Relaxed crystal structures

La3Si2O8Cl (C2/c), relaxed in r2SCAN:
{"group": "C2/c", "cell": {"a": 14.546, "b": 6.529, "c": 8.857, "beta": 98.39}, "sites": [["La", "4e", 0, 0.0677, 0.25], ["La", "8f", 0.1849, 0.3964, 0.67], ["Si", "8f", 0.1583, 0.0557, 0.0264], ["O", "8f", 0.0789, 0.121, 0.5323], ["O", "8f", 0.145, 0.2356, 0.1465], ["O", "8f", 0.1545, 0.1173, 0.8485], ["O", "8f", 0.2411, 0.4435, 0.4188], ["Cl", "4e", 0, 0.5259, 0.25]]}

La2YNb3O12 (C2/c), relaxed in r2SCAN:
{"group": "C2/c", "cell": {"a": 7.766, "b": 11.382, "c": 11.797, "beta": 112.16}, "sites": [["Y", "4e", 0, 0.6276, 0.25], ["La", "8f", 0.3328, 0.629, 0.914], ["Nb", "4e", 0, 0.1075, 0.25], ["Nb", "8f", 0.3347, 0.1076, 0.9176], ["O", "8f", 0.2153, 0.0395, 0.2331], ["O", "8f", 0.8964, 0.2098, 0.1198], ["O", "8f", 0.539, 0.0317, 0.8967], ["O", "8f", 0.1238, 0.0292, 0.9267], ["O", "8f", 0.217, 0.209, 0.7887], ["O", "8f", 0.4444, 0.2015, 0.0545]]}

La4Nb3O12(AsO4) (P-4), relaxed in r2SCAN:
{"group": "P-4", "cell": {"a": 5.362, "c": 11.678}, "sites": [["La", "1a", 0, 0, 0], ["La", "1d", 0.5, 0.5, 0.5], ["La", "2g", 0, 0.5, 0.2482], ["Nb", "1b", 0, 0, 0.5], ["Nb", "2g", 0, 0.5, 0.7523], ["As", "1c", 0.5, 0.5, 0], ["O", "4h", 0.1488, 0.24, 0.8334], ["O", "4h", 0.1574, 0.7526, 0.4145], ["O", "4h", 0.2472, 0.6569, 0.6664], ["O", "4h", 0.2807, 0.3493, 0.0802]]}
